Relaxed structures: P63/mmc GaSe(0001) on Fm-3m CdF2(111)

1 cell of GaSe(0001) on 1 of CdF2(111), with [2-1-10] along [10-1]; the film is strained by +1.2% and +1.2% in the plane and −0.4% along its normal. The learned potential PET-MAD placed the film on the substrate, for up to three pairs of terminations. DFT then relaxed up to 6 Å on each side of the interface, with the rest of the substrate held and the rest of the film rigid, and the same atoms of each slab alone.

The interface (6 Cd, 12 F, 6 Ga and 6 Se atoms), relaxed in r2SCAN+rVV10:
30
Lattice="3.8031 0 0 -1.9016 3.2936 0 0 0 53.76" pbc="T T F"
F 0.002 0.004 6.832
Cd 1.905 1.1 7.61
F 0.002 2.197 8.406
F 1.903 1.099 9.949
Cd 0.001 2.196 10.712
F 1.901 3.293 11.495
F 0 2.196 13.034
Cd 0 0 13.81
F 1.902 1.098 14.586
F 0 0 16.139
Cd 1.902 1.098 16.915
F 0 2.196 17.691
F 1.902 1.097 19.237
Cd 0 2.195 20.013
F -1.901 3.293 20.785
F 0 2.195 22.33
Cd -1.901 3.292 23.108
F 1.902 1.097 23.884
Se -1.899 3.291 26.192
Ga 0.002 2.193 27.309
Ga 0.002 2.193 29.743
Se -1.899 3.291 30.88
Se -0.003 2.197 34.144
Ga 3.8 0.002 35.286
Ga -0.002 0.007 37.721
Se -0.002 2.203 38.863
Se 3.793 0.001 42.119
Ga -0.009 2.196 43.261
Ga -0.014 2.2 45.704
Se 3.79 0.005 46.847

The strained slab of P63/mmc GaSe(0001) alone (6 Ga and 6 Se atoms), relaxed in r2SCAN+rVV10:
12
Lattice="3.8031 0 0 -1.9016 3.2936 0 0 0 34.56" pbc="T T F"
Se -1.897 3.293 6.932
Ga 0.004 2.195 8.075
Ga 0.006 2.192 10.518
Se -1.896 3.29 11.66
Se 0 2.196 14.925
Ga 0 0.001 16.067
Ga 0.002 0.006 18.502
Se 0.002 2.202 19.644
Se 3.796 0 22.899
Ga -0.006 2.195 24.042
Ga -0.01 2.199 26.485
Se 3.794 0.004 27.628
